Relaxed structures from a DFT study of W on Ta's site at the 1/2⟨111⟩ screw dislocation in Ta (Im-3m)

They can include metastable forms and reference structures, such as a clean host or a free molecule. Learned potentials proposed many of the starting structures, and made any amorphous part.

The defect in the dipole's cell (Ta404W), relaxed in PBEsol with the first 222 atoms held:
405
Lattice="20.1175 -20.9409 1.3583 20.1175 20.9409 -1.3583 0 0 8.5265" pbc="T T T"
Ta 20.804 17.443 -1.094
Ta 27.516 10.471 -0.531
Ta 23.479 8.151 -0.363
Ta 23.48 12.792 -0.355
Ta 19.458 5.823 -0.274
Ta 19.456 10.471 -0.34
Ta 19.476 1.164 -0.065
Ta 19.476 19.778 -0.01
Ta 15.485 -1.178 0.117
Ta 10.098 3.543 0.249
Ta 4.705 -1.177 0.336
Ta 30.211 5.833 0.265
Ta 11.452 -3.509 0.509
Ta 26.17 8.152 0.489
Ta 26.17 12.791 0.496
Ta 11.443 -8.153 0.598
Ta 18.118 8.146 0.607
Ta 22.138 10.472 0.596
Ta 8.746 1.156 0.714
Ta 4.737 3.485 0.741
Ta 22.137 5.828 0.661
Ta 22.138 15.115 0.682
Ta 18.129 3.491 0.756
Ta 7.401 -5.836 0.891
Ta 14.124 1.143 0.868
Ta 18.154 -1.172 1.024
Ta 32.905 5.837 1.008
Ta 18.167 -15.114 1.217
Ta 3.366 -3.504 1.169
Ta 7.351 -1.213 1.179
Ta 18.167 -10.471 1.303
Ta 14.141 -3.52 1.258
Ta 28.863 8.154 1.301
Ta 14.135 -12.79 1.402
Ta 14.135 -8.151 1.41
Ta 3.385 1.16 1.489
Ta 12.771 3.489 1.484
Ta 24.823 5.833 1.543
Ta 24.824 10.471 1.48
Ta 10.094 -10.47 1.628
Ta 10.095 -5.832 1.634
Ta 10.096 -1.192 1.639
Ta 16.785 5.818 1.579
Ta 20.797 8.15 1.568
Ta 20.796 12.794 1.581
Ta 24.825 15.109 1.56
Ta 20.803 3.499 1.711
Ta 20.804 17.443 1.748
Ta 16.803 1.158 1.829
Ta 20.829 -19.777 1.908
Ta 7.421 3.49 1.853
Ta 6.049 -3.521 2.023
Ta 16.822 -17.436 2.087
Ta 20.845 -15.119 2.147
Ta 16.823 -3.507 2.117
Ta 12.84 -1.213 2.105
Ta 31.56 8.154 2.078
Ta 16.825 -12.791 2.253
Ta 16.826 -8.151 2.261
Ta 2.035 -1.172 2.281
Ta 27.516 10.471 2.311
Ta 12.789 -10.47 2.43
Ta 12.789 -5.837 2.379
Ta 6.066 1.143 2.444
Ta 27.517 5.838 2.362
Ta 38.271 1.172 2.46
Ta 23.479 8.151 2.48
Ta 19.456 10.471 2.502
Ta 23.48 12.792 2.488
Ta 11.444 1.152 2.59
Ta 15.453 3.483 2.594
Ta 19.458 5.823 2.568
Ta 8.746 -8.153 2.663
Ta 8.739 -3.509 2.764
Ta 19.476 1.164 2.777
Ta 19.476 19.778 2.833
Ta 19.501 -17.442 2.993
Ta 15.485 -1.178 2.959
Ta 10.098 3.543 3.091
Ta 30.211 5.833 3.107
Ta 15.48 -15.108 3.181
Ta 19.509 -12.793 3.16
Ta 15.482 -5.833 3.197
Ta 4.705 -1.177 3.178
Ta 15.481 -10.47 3.261
Ta 26.17 8.152 3.331
Ta 26.17 12.791 3.339
Ta 11.443 -8.153 3.44
Ta 11.452 -3.509 3.352
Ta 18.118 8.146 3.449
Ta 22.138 10.472 3.438
Ta 22.137 5.828 3.503
Ta 22.138 15.115 3.524
Ta 8.746 1.156 3.556
Ta 4.737 3.485 3.583
Ta 18.129 3.491 3.598
Ta 7.401 -5.836 3.733
Ta 14.124 1.143 3.71
Ta 32.905 5.837 3.85
Ta 22.175 -17.45 3.944
Ta 18.154 -1.172 3.866
Ta 3.366 -3.504 4.011
Ta 7.351 -1.213 4.021
Ta 18.167 -15.114 4.059
Ta 18.167 -10.471 4.145
Ta 14.141 -3.52 4.1
Ta 28.863 8.154 4.143
Ta 14.135 -12.79 4.245
Ta 14.135 -8.151 4.252
Ta 3.385 1.16 4.331
Ta 12.771 3.489 4.326
Ta 24.824 10.471 4.322
Ta 16.785 5.818 4.422
Ta 24.823 5.833 4.386
Ta 20.797 8.15 4.41
Ta 20.796 12.794 4.423
Ta 24.825 15.109 4.402
Ta 10.094 -10.47 4.47
Ta 10.095 -5.832 4.476
Ta 10.096 -1.192 4.481
Ta 20.803 3.499 4.553
Ta 20.804 17.443 4.59
Ta 16.803 1.158 4.671
Ta 7.421 3.49 4.695
Ta 20.829 -19.777 4.751
Ta 16.822 -17.436 4.93
Ta 6.049 -3.521 4.865
Ta 12.84 -1.213 4.947
Ta 31.56 8.154 4.92
Ta 20.845 -15.119 4.989
Ta 16.823 -3.507 4.959
Ta 16.824 -12.791 5.095
Ta 16.826 -8.151 5.103
Ta 2.035 -1.172 5.123
Ta 12.789 -5.837 5.221
Ta 27.517 5.837 5.204
Ta 27.516 10.471 5.153
Ta 12.789 -10.47 5.272
Ta 6.066 1.143 5.286
Ta 38.271 1.172 5.302
Ta 23.479 8.151 5.322
Ta 19.456 10.471 5.344
Ta 23.48 12.792 5.33
Ta 11.444 1.152 5.432
Ta 15.453 3.483 5.436
Ta 19.458 5.823 5.41
Ta 8.746 -8.153 5.505
Ta 8.739 -3.509 5.606
Ta 19.476 1.164 5.619
Ta 19.476 19.778 5.675
Ta 19.501 -17.442 5.835
Ta 15.485 -1.178 5.801
Ta 10.098 3.543 5.934
Ta 30.211 5.833 5.949
Ta 15.48 -15.108 6.023
Ta 19.509 -12.793 6.002
Ta 15.482 -5.833 6.039
Ta 4.705 -1.177 6.02
Ta 15.481 -10.47 6.103
Ta 11.452 -3.509 6.194
Ta 26.17 8.152 6.173
Ta 26.17 12.791 6.181
Ta 11.443 -8.153 6.282
Ta 22.137 5.828 6.345
Ta 18.118 8.146 6.291
Ta 22.138 10.472 6.28
Ta 8.746 1.156 6.398
Ta 4.736 3.485 6.425
Ta 18.129 3.491 6.441
Ta 22.138 15.115 6.365
Ta 7.401 -5.836 6.575
Ta 14.124 1.143 6.553
Ta 18.154 -1.172 6.708
Ta 32.905 5.837 6.692
Ta 22.175 -17.45 6.786
Ta 18.167 -15.114 6.901
Ta 3.366 -3.504 6.854
Ta 14.141 -3.52 6.942
Ta 7.351 -1.213 6.863
Ta 18.167 -10.471 6.987
Ta 28.863 8.154 6.985
Ta 14.135 -12.79 7.087
Ta 14.135 -8.151 7.094
Ta 3.385 1.16 7.173
Ta 12.771 3.489 7.168
Ta 24.823 5.833 7.227
Ta 24.824 10.471 7.163
Ta 24.825 15.109 7.244
Ta 10.094 -10.47 7.313
Ta 10.095 -5.832 7.318
Ta 10.096 -1.192 7.323
Ta 16.785 5.818 7.263
Ta 20.797 8.15 7.252
Ta 20.796 12.794 7.264
Ta 20.803 3.499 7.395
Ta 16.803 1.158 7.513
Ta 7.421 3.49 7.536
Ta 20.829 -19.777 7.593
Ta 6.049 -3.521 7.707
Ta 16.822 -17.436 7.772
Ta 20.845 -15.119 7.831
Ta 16.823 -3.507 7.802
Ta 12.839 -1.213 7.789
Ta 31.56 8.154 7.762
Ta 16.824 -12.791 7.938
Ta 16.826 -8.151 7.946
Ta 2.035 -1.172 7.965
Ta 27.517 5.838 8.046
Ta 12.789 -10.47 8.114
Ta 12.789 -5.837 8.063
Ta 6.066 1.143 8.128
Ta 38.271 1.173 8.144
Ta 8.746 -8.153 8.347
Ta 11.444 1.152 8.274
Ta 15.453 3.483 8.277
Ta 8.739 -3.509 8.448
Ta 19.501 -17.442 8.678
Ta 19.508 -12.793 8.845
Ta 15.48 -15.108 8.865
Ta 15.481 -10.47 8.946
Ta 15.482 -5.833 8.882
Ta 22.175 -17.45 9.629
Ta 11.428 10.474 -0.602
Ta 15.443 8.144 -0.408
Ta 15.44 12.8 -0.395
Ta 23.482 3.507 -0.219
Ta 19.459 15.12 -0.249
Ta 34.257 3.521 -0.125
Ta 6.076 5.817 -0.018
Ta 30.209 1.189 0.263
Ta 10.094 8.151 0.264
Ta 27.55 -3.532 0.415
Ta 36.919 -1.159 0.408
Ta 14.114 5.816 0.529
Ta 14.101 10.473 0.475
Ta 26.166 3.518 0.639
Ta 18.117 12.797 0.619
Ta 32.955 1.213 0.72
Ta 31.526 -5.827 0.776
Ta 18.13 17.451 0.795
Ta 22.153 1.171 0.876
Ta 26.187 -1.151 1.03
Ta 22.179 -3.49 1.146
Ta 8.75 5.828 1.103
Ta 18.169 -5.827 1.239
Ta 35.567 -3.486 1.154
Ta 31.559 -1.158 1.18
Ta 22.189 -12.795 1.279
Ta 22.19 -8.144 1.295
Ta 26.206 -10.463 1.42
Ta 26.178 -5.816 1.385
Ta 28.854 3.509 1.389
Ta 12.771 8.145 1.366
Ta 12.769 12.8 1.378
Ta 16.778 10.472 1.512
Ta 30.215 -8.149 1.643
Ta 35.601 1.178 1.562
Ta 16.783 15.125 1.605
Ta 30.211 -3.536 1.66
Ta 24.823 1.177 1.781
Ta 34.223 -5.815 1.908
Ta 20.83 -1.164 1.964
Ta 31.566 3.508 1.977
Ta 20.851 -10.47 2.239
Ta 20.846 -5.822 2.176
Ta 24.857 -3.483 2.151
Ta 28.859 -1.157 2.162
Ta 11.441 5.826 2.249
Ta 11.43 10.473 2.243
Ta 24.865 -12.796 2.291
Ta 24.865 -8.143 2.31
Ta 34.238 -1.144 2.293
Ta 15.443 8.144 2.434
Ta 15.443 12.799 2.446
Ta 28.874 -10.465 2.501
Ta 28.859 -5.824 2.458
Ta 27.466 1.212 2.634
Ta 23.482 3.507 2.623
Ta 19.459 15.12 2.593
Ta 34.257 3.521 2.718
Ta 6.076 5.816 2.825
Ta 32.884 -3.491 2.885
Ta 23.504 -1.157 2.912
Ta 19.503 -3.498 3.031
Ta 23.521 -15.123 3.134
Ta 30.209 1.193 3.106
Ta 10.094 8.147 3.107
Ta 23.528 -10.47 3.227
Ta 19.509 -8.149 3.174
Ta 23.52 -5.818 3.17
Ta 27.537 -3.494 3.259
Ta 36.92 -1.159 3.25
Ta 14.104 10.471 3.318
Ta 27.535 -12.795 3.361
Ta 27.537 -8.138 3.374
Ta 14.114 5.816 3.372
Ta 26.165 3.521 3.482
Ta 18.118 12.796 3.461
Ta 31.55 -5.824 3.628
Ta 32.954 1.213 3.562
Ta 18.13 17.451 3.638
Ta 22.152 1.173 3.718
Ta 26.183 -1.145 3.873
Ta 8.749 5.827 3.947
Ta 22.177 -3.489 3.988
Ta 35.569 -3.483 3.996
Ta 31.556 -1.161 4.022
Ta 22.188 -12.796 4.121
Ta 22.188 -8.146 4.138
Ta 18.17 -5.827 4.081
Ta 26.198 -5.815 4.223
Ta 28.854 3.51 4.232
Ta 12.77 8.147 4.208
Ta 12.769 12.796 4.22
Ta 26.203 -10.468 4.265
Ta 35.601 1.178 4.404
Ta 16.779 10.472 4.355
Ta 16.787 15.125 4.446
Ta 30.21 -8.14 4.481
Ta 30.205 -3.546 4.498
Ta 24.821 1.179 4.623
Ta 34.232 -5.814 4.751
Ta 20.831 -1.164 4.808
Ta 31.567 3.508 4.82
Ta 20.85 -5.822 5.017
Ta 24.854 -3.485 4.992
Ta 28.861 -1.155 5.004
Ta 24.863 -12.799 5.133
Ta 20.851 -10.47 5.082
Ta 34.238 -1.144 5.135
Ta 11.441 5.827 5.091
Ta 11.427 10.478 5.087
Ta 24.864 -8.14 5.151
Ta 28.878 -10.466 5.342
Ta 15.442 8.144 5.276
Ta 15.441 12.8 5.289
Ta 28.87 -5.827 5.369
Ta 19.459 15.12 5.435
Ta 27.466 1.213 5.476
Ta 23.482 3.507 5.466
Ta 34.256 3.52 5.56
Ta 32.882 -3.49 5.726
Ta 6.076 5.817 5.667
Ta 23.505 -1.158 5.755
Ta 19.503 -3.499 5.873
Ta 30.209 1.189 5.948
Ta 10.095 8.151 5.948
Ta 23.52 -15.123 5.976
Ta 19.51 -8.149 6.016
Ta 23.529 -5.817 6.013
Ta 23.53 -10.469 6.071
Ta 27.533 -3.486 6.097
Ta 36.92 -1.159 6.093
Ta 27.536 -12.792 6.204
Ta 27.531 -8.149 6.213
Ta 14.114 5.816 6.214
Ta 14.102 10.472 6.158
Ta 26.165 3.519 6.324
Ta 18.117 12.796 6.303
Ta 32.952 1.21 6.405
Ta 31.571 -5.827 6.466
Ta 18.129 17.451 6.48
Ta 22.152 1.172 6.56
Ta 26.185 -1.144 6.716
Ta 22.179 -3.491 6.83
Ta 35.567 -3.484 6.838
Ta 8.749 5.828 6.788
Ta 18.169 -5.827 6.923
Ta 31.551 -1.167 6.864
Ta 22.189 -12.795 6.963
Ta 22.191 -8.144 6.978
Ta 12.77 8.147 7.05
Ta 26.203 -10.467 7.11
Ta 26.224 -5.816 7.075
Ta 28.854 3.508 7.074
Ta 12.766 12.801 7.063
Ta 35.6 1.177 7.246
Ta 16.778 10.472 7.196
Ta 30.195 -8.106 7.329
Ta 30.195 -3.584 7.347
Ta 16.784 15.125 7.288
Ta 24.823 1.177 7.466
Ta 34.229 -5.815 7.597
Ta 20.831 -1.164 7.65
Ta 31.566 3.507 7.661
Ta 24.86 -3.488 7.835
Ta 28.867 -1.171 7.849
Ta 20.851 -10.47 7.924
Ta 20.849 -5.822 7.86
Ta 11.441 5.827 7.933
Ta 24.865 -12.796 7.976
Ta 24.868 -8.138 7.994
Ta 34.236 -1.145 7.976
Ta 28.875 -10.458 8.185
W 28.865 -5.824 8.176
Ta 27.469 1.206 8.319
Ta 32.879 -3.494 8.568
Ta 23.506 -1.159 8.598
Ta 19.504 -3.498 8.715
Ta 23.52 -15.124 8.818
Ta 23.529 -10.469 8.913
Ta 19.51 -8.149 8.858
Ta 23.521 -5.817 8.851
Ta 27.536 -12.791 9.046
Ta 27.552 -8.105 9.051

The defect in the dipole's cell (Ta404W), relaxed in PBEsol with the first 222 atoms held:
405
Lattice="20.1175 -20.9409 1.3583 20.1175 20.9409 -1.3583 0 0 8.5265" pbc="T T T"
Ta 20.804 17.443 -1.094
Ta 27.516 10.471 -0.531
Ta 15.443 8.143 -0.408
Ta 23.479 8.151 -0.363
Ta 15.443 12.799 -0.393
Ta 23.48 12.792 -0.355
Ta 19.456 10.471 -0.34
Ta 19.46 15.12 -0.248
Ta 34.257 3.521 -0.124
Ta 6.075 5.815 -0.018
Ta 19.476 19.778 -0.01
Ta 10.098 3.543 0.249
Ta 4.705 -1.177 0.336
Ta 36.921 -1.159 0.41
Ta 11.452 -3.509 0.509
Ta 14.115 5.815 0.529
Ta 26.17 8.152 0.489
Ta 14.104 10.471 0.475
Ta 26.17 12.791 0.496
Ta 11.443 -8.153 0.598
Ta 18.118 8.146 0.607
Ta 22.138 10.472 0.596
Ta 18.118 12.797 0.62
Ta 8.746 1.156 0.714
Ta 4.737 3.485 0.741
Ta 22.138 15.115 0.682
Ta 18.13 17.451 0.797
Ta 7.401 -5.836 0.891
Ta 14.124 1.143 0.868
Ta 32.905 5.837 1.008
Ta 8.749 5.826 1.104
Ta 18.167 -15.114 1.217
Ta 3.366 -3.504 1.169
Ta 7.351 -1.213 1.179
Ta 28.863 8.154 1.301
Ta 14.135 -12.79 1.402
Ta 14.135 -8.151 1.41
Ta 12.771 8.145 1.365
Ta 3.385 1.16 1.489
Ta 12.771 3.489 1.484
Ta 16.779 10.472 1.513
Ta 24.824 10.471 1.48
Ta 10.094 -10.47 1.628
Ta 10.095 -5.832 1.634
Ta 10.096 -1.192 1.639
Ta 35.601 1.178 1.563
Ta 16.785 5.818 1.579
Ta 20.797 8.15 1.568
Ta 20.796 12.794 1.581
Ta 16.786 15.125 1.607
Ta 24.825 15.109 1.56
Ta 20.804 17.443 1.748
Ta 20.829 -19.777 1.908
Ta 7.421 3.49 1.853
Ta 6.049 -3.521 2.023
Ta 16.822 -17.436 2.087
Ta 20.845 -15.119 2.147
Ta 12.84 -1.213 2.105
Ta 31.56 8.154 2.078
Ta 11.442 5.825 2.249
Ta 16.825 -12.791 2.253
Ta 2.035 -1.172 2.281
Ta 27.516 10.471 2.311
Ta 12.789 -10.47 2.43
Ta 12.789 -5.837 2.379
Ta 6.066 1.143 2.444
Ta 15.443 8.143 2.435
Ta 15.443 12.799 2.449
Ta 38.271 1.172 2.46
Ta 23.479 8.151 2.48
Ta 19.456 10.471 2.502
Ta 23.48 12.792 2.488
Ta 11.444 1.152 2.59
Ta 15.453 3.483 2.594
Ta 19.46 15.12 2.594
Ta 8.746 -8.153 2.663
Ta 34.257 3.521 2.718
Ta 8.739 -3.509 2.764
Ta 6.075 5.815 2.825
Ta 19.476 19.778 2.833
Ta 19.501 -17.442 2.993
Ta 23.519 -15.124 3.134
Ta 10.098 3.543 3.091
Ta 15.48 -15.108 3.181
Ta 4.705 -1.177 3.178
Ta 15.481 -10.47 3.261
Ta 36.921 -1.159 3.252
Ta 26.17 8.152 3.331
Ta 14.104 10.471 3.317
Ta 26.17 12.791 3.339
Ta 11.443 -8.153 3.44
Ta 11.452 -3.509 3.352
Ta 14.115 5.815 3.371
Ta 18.118 8.146 3.449
Ta 22.138 10.472 3.438
Ta 18.118 12.796 3.462
Ta 22.138 15.115 3.524
Ta 8.746 1.156 3.556
Ta 4.737 3.485 3.583
Ta 18.13 17.451 3.639
Ta 7.401 -5.836 3.733
Ta 14.124 1.143 3.71
Ta 32.905 5.837 3.85
Ta 22.175 -17.45 3.944
Ta 8.749 5.826 3.946
Ta 3.366 -3.504 4.011
Ta 7.351 -1.213 4.021
Ta 18.167 -15.114 4.059
Ta 28.863 8.154 4.143
Ta 14.135 -12.79 4.245
Ta 12.771 8.145 4.207
Ta 14.135 -8.151 4.252
Ta 3.385 1.16 4.331
Ta 12.771 3.489 4.326
Ta 24.824 10.471 4.322
Ta 35.601 1.178 4.405
Ta 16.785 5.818 4.422
Ta 20.797 8.15 4.41
Ta 16.779 10.472 4.355
Ta 20.796 12.794 4.423
Ta 16.786 15.125 4.449
Ta 24.825 15.109 4.402
Ta 10.094 -10.47 4.47
Ta 10.095 -5.832 4.476
Ta 10.096 -1.192 4.481
Ta 20.804 17.443 4.59
Ta 7.421 3.49 4.695
Ta 20.829 -19.777 4.751
Ta 16.822 -17.436 4.93
Ta 6.049 -3.521 4.865
Ta 12.84 -1.213 4.947
Ta 31.56 8.154 4.92
Ta 20.845 -15.119 4.989
Ta 16.824 -12.791 5.095
Ta 2.035 -1.172 5.123
Ta 11.441 5.825 5.091
Ta 12.789 -5.837 5.221
Ta 27.516 10.471 5.153
Ta 12.789 -10.47 5.272
Ta 6.066 1.143 5.286
Ta 38.271 1.172 5.302
Ta 15.443 8.143 5.277
Ta 23.479 8.151 5.322
Ta 19.456 10.471 5.344
Ta 15.443 12.799 5.292
Ta 23.48 12.792 5.33
Ta 11.444 1.152 5.432
Ta 15.453 3.483 5.436
Ta 19.46 15.12 5.436
Ta 8.746 -8.153 5.505
Ta 8.739 -3.509 5.606
Ta 34.257 3.521 5.56
Ta 6.075 5.815 5.667
Ta 19.476 19.778 5.675
Ta 19.501 -17.442 5.835
Ta 10.098 3.543 5.934
Ta 15.48 -15.108 6.023
Ta 23.519 -15.124 5.976
Ta 4.705 -1.177 6.02
Ta 15.481 -10.47 6.103
Ta 36.921 -1.159 6.094
Ta 11.452 -3.509 6.194
Ta 14.115 5.815 6.213
Ta 26.17 8.152 6.173
Ta 14.104 10.471 6.159
Ta 26.17 12.791 6.181
Ta 11.443 -8.153 6.282
Ta 18.118 8.146 6.291
Ta 22.138 10.472 6.28
Ta 18.118 12.796 6.304
Ta 8.746 1.156 6.398
Ta 4.736 3.485 6.425
Ta 22.138 15.115 6.365
Ta 18.13 17.451 6.481
Ta 7.401 -5.836 6.575
Ta 14.124 1.143 6.553
Ta 32.905 5.837 6.692
Ta 22.175 -17.45 6.786
Ta 8.749 5.826 6.788
Ta 18.167 -15.114 6.901
Ta 3.366 -3.504 6.854
Ta 7.351 -1.213 6.863
Ta 12.771 8.145 7.049
Ta 28.863 8.154 6.985
Ta 14.135 -12.79 7.087
Ta 14.135 -8.151 7.094
Ta 3.385 1.16 7.173
Ta 35.601 1.178 7.247
Ta 12.771 3.489 7.168
Ta 16.779 10.472 7.197
Ta 24.824 10.471 7.163
Ta 24.825 15.109 7.244
Ta 10.094 -10.47 7.313
Ta 10.095 -5.832 7.318
Ta 10.096 -1.192 7.323
Ta 16.785 5.818 7.263
Ta 20.797 8.15 7.252
Ta 20.796 12.794 7.264
Ta 16.786 15.125 7.291
Ta 7.421 3.49 7.536
Ta 20.829 -19.777 7.593
Ta 6.049 -3.521 7.707
Ta 16.822 -17.436 7.772
Ta 20.845 -15.119 7.831
Ta 12.839 -1.213 7.789
Ta 31.56 8.154 7.762
Ta 16.824 -12.791 7.938
Ta 11.442 5.825 7.933
Ta 2.035 -1.172 7.965
Ta 12.789 -10.47 8.114
Ta 12.789 -5.837 8.063
Ta 6.066 1.143 8.128
Ta 38.271 1.173 8.144
Ta 8.746 -8.153 8.347
Ta 11.444 1.152 8.274
Ta 15.453 3.483 8.277
Ta 8.739 -3.509 8.448
Ta 19.501 -17.442 8.678
Ta 23.519 -15.124 8.819
Ta 15.48 -15.108 8.865
Ta 15.481 -10.47 8.946
Ta 22.175 -17.45 9.629
Ta 11.429 10.473 -0.602
Ta 19.459 5.822 -0.275
Ta 23.483 3.502 -0.215
Ta 19.48 1.161 -0.064
Ta 15.487 -1.179 0.118
Ta 30.21 1.192 0.253
Ta 30.21 5.833 0.265
Ta 10.094 8.147 0.263
Ta 27.495 -3.483 0.39
Ta 27.532 -8.139 0.531
Ta 26.164 3.516 0.644
Ta 32.953 1.213 0.719
Ta 22.138 5.826 0.661
Ta 31.552 -5.825 0.791
Ta 18.131 3.489 0.756
Ta 22.155 1.164 0.873
Ta 18.158 -1.173 1.026
Ta 26.188 -1.133 1.044
Ta 18.171 -5.825 1.24
Ta 22.166 -3.491 1.157
Ta 35.569 -3.485 1.158
Ta 31.558 -1.157 1.184
Ta 22.188 -12.794 1.278
Ta 18.169 -10.47 1.303
Ta 22.192 -8.137 1.285
Ta 14.142 -3.52 1.259
Ta 26.201 -10.466 1.423
Ta 26.193 -5.817 1.372
Ta 28.854 3.51 1.391
Ta 12.769 12.798 1.377
Ta 24.823 5.832 1.544
Ta 30.207 -8.143 1.633
Ta 30.198 -3.542 1.634
Ta 20.805 3.496 1.712
Ta 16.805 1.157 1.829
Ta 24.818 1.174 1.786
Ta 34.23 -5.815 1.914
Ta 20.834 -1.164 1.968
Ta 31.567 3.51 1.976
Ta 16.824 -3.507 2.12
Ta 24.849 -3.478 2.114
Ta 28.859 -1.153 2.145
Ta 20.851 -10.468 2.237
Ta 20.85 -5.821 2.175
Ta 11.43 10.471 2.24
Ta 24.863 -12.797 2.291
Ta 16.827 -8.15 2.261
Ta 24.86 -8.139 2.304
Ta 34.24 -1.143 2.298
Ta 27.516 5.837 2.364
Ta 28.875 -10.47 2.5
Ta 28.862 -5.822 2.488
Ta 27.466 1.213 2.648
Ta 23.481 3.505 2.625
Ta 19.46 5.821 2.567
Ta 19.478 1.164 2.777
Ta 32.883 -3.49 2.887
Ta 23.506 -1.161 2.915
Ta 19.504 -3.499 3.036
Ta 15.486 -1.179 2.96
Ta 30.211 1.192 3.095
Ta 30.21 5.833 3.108
Ta 10.094 8.147 3.105
Ta 19.51 -12.791 3.16
Ta 23.527 -10.47 3.225
Ta 19.509 -8.149 3.171
Ta 15.483 -5.833 3.198
Ta 23.523 -5.81 3.154
Ta 27.528 -3.487 3.243
Ta 27.534 -12.796 3.362
Ta 27.532 -8.142 3.375
Ta 26.163 3.52 3.487
Ta 22.138 5.828 3.504
Ta 31.556 -5.827 3.633
Ta 32.955 1.214 3.561
Ta 18.129 3.49 3.598
Ta 22.152 1.169 3.718
Ta 18.155 -1.172 3.869
Ta 26.179 -1.15 3.884
Ta 22.184 -3.491 3.993
Ta 35.569 -3.485 4
Ta 31.561 -1.154 4.027
Ta 22.188 -12.795 4.12
Ta 18.168 -10.471 4.145
Ta 22.189 -8.144 4.129
Ta 18.169 -5.827 4.083
Ta 14.143 -3.52 4.101
Ta 26.19 -5.809 4.209
Ta 28.852 3.507 4.233
Ta 12.77 12.797 4.22
Ta 26.202 -10.469 4.266
Ta 24.823 5.832 4.387
Ta 30.209 -8.145 4.477
Ta 30.211 -3.543 4.478
Ta 24.821 1.176 4.628
Ta 20.803 3.499 4.553
Ta 16.805 1.157 4.672
Ta 34.231 -5.816 4.757
Ta 20.831 -1.167 4.809
Ta 31.566 3.509 4.818
Ta 20.848 -5.82 5.014
Ta 16.827 -3.507 4.962
Ta 24.855 -3.488 5.023
Ta 28.858 -1.153 4.986
Ta 24.863 -12.797 5.134
Ta 20.85 -10.471 5.079
Ta 16.827 -8.15 5.104
Ta 24.864 -8.138 5.146
Ta 34.241 -1.142 5.14
Ta 11.429 10.472 5.082
Ta 27.516 5.836 5.206
Ta 28.874 -10.467 5.342
Ta 28.86 -5.823 5.33
Ta 19.459 5.822 5.41
Ta 27.462 1.203 5.492
Ta 23.482 3.503 5.469
Ta 19.48 1.161 5.62
Ta 32.886 -3.49 5.729
Ta 15.486 -1.179 5.803
Ta 23.501 -1.155 5.752
Ta 19.512 -3.499 5.88
Ta 30.208 1.192 5.938
Ta 30.21 5.833 5.95
Ta 10.094 8.147 5.947
Ta 19.509 -12.792 6.002
Ta 19.512 -8.148 6.014
Ta 15.484 -5.832 6.04
Ta 23.515 -5.826 5.991
Ta 23.527 -10.467 6.068
Ta 27.547 -3.487 6.083
Ta 27.534 -12.794 6.204
Ta 27.529 -8.136 6.22
Ta 26.164 3.515 6.329
Ta 22.138 5.826 6.346
Ta 32.953 1.213 6.403
Ta 18.131 3.489 6.441
Ta 31.553 -5.825 6.475
Ta 22.154 1.168 6.562
Ta 18.159 -1.175 6.711
Ta 26.166 -1.179 6.738
Ta 22.215 -3.495 6.845
Ta 35.569 -3.485 6.843
Ta 18.171 -5.826 6.924
Ta 14.142 -3.52 6.943
Ta 31.56 -1.155 6.869
Ta 22.189 -12.794 6.962
Ta 18.168 -10.47 6.987
Ta 22.189 -8.143 6.975
Ta 26.201 -10.465 7.107
Ta 26.169 -5.771 7.056
Ta 28.852 3.507 7.076
Ta 12.769 12.798 7.061
Ta 24.823 5.831 7.229
Ta 30.207 -8.142 7.317
Ta 30.205 -3.541 7.325
Ta 20.806 3.495 7.396
Ta 16.806 1.157 7.514
Ta 24.823 1.167 7.471
Ta 34.229 -5.815 7.599
Ta 20.839 -1.17 7.653
Ta 31.566 3.509 7.661
Ta 16.826 -3.507 7.804
W 24.85 -3.485 7.831
Ta 28.855 -1.154 7.829
Ta 20.851 -10.468 7.922
Ta 16.828 -8.15 7.946
Ta 20.853 -5.819 7.858
Ta 24.863 -12.796 7.976
Ta 24.862 -8.131 7.988
Ta 34.24 -1.143 7.982
Ta 27.515 5.835 8.048
Ta 28.874 -10.467 8.184
Ta 28.855 -5.816 8.172
Ta 27.466 1.209 8.328
Ta 32.882 -3.49 8.571
Ta 23.528 -1.199 8.595
Ta 19.505 -3.499 8.717
Ta 19.51 -12.792 8.844
Ta 23.535 -5.782 8.829
Ta 23.527 -10.466 8.91
Ta 19.512 -8.148 8.857
Ta 15.484 -5.833 8.882
Ta 27.534 -12.794 9.046
